Relaxed crystal structures

HgSbP (I212121), relaxed in r2SCAN:
{"group": "I2_12_12_1", "cell": {"a": 4.904, "b": 7.547, "c": 8.741}, "sites": [["Hg", "4a", 0.1468, 0, 0.25], ["Sb", "4b", 0.25, 0.5351, 0], ["P", "4c", 0, 0.25, 0.6723]]}

ZnAsP (I212121), relaxed in r2SCAN:
{"group": "I2_12_12_1", "cell": {"a": 4.297, "b": 7.202, "c": 7.747}, "sites": [["Zn", "4a", 0.1388, 0, 0.25], ["As", "4b", 0.25, 0.5432, 0], ["P", "4c", 0, 0.25, 0.6829]]}

ZnAsP (I212121), relaxed in r2SCANh:
{"group": "I2_12_12_1", "cell": {"a": 4.294, "b": 7.198, "c": 7.738}, "sites": [["Zn", "4a", 0.1384, 0, 0.25], ["As", "4b", 0.25, 0.544, 0], ["P", "4c", 0, 0.25, 0.6823]]}

CdSbP (I212121), relaxed in r2SCAN:
{"group": "I2_12_12_1", "cell": {"a": 4.809, "b": 7.549, "c": 8.794}, "sites": [["Cd", "4a", 0.1471, 0, 0.25], ["Sb", "4b", 0.25, 0.5336, 0], ["P", "4c", 0, 0.25, 0.6728]]}
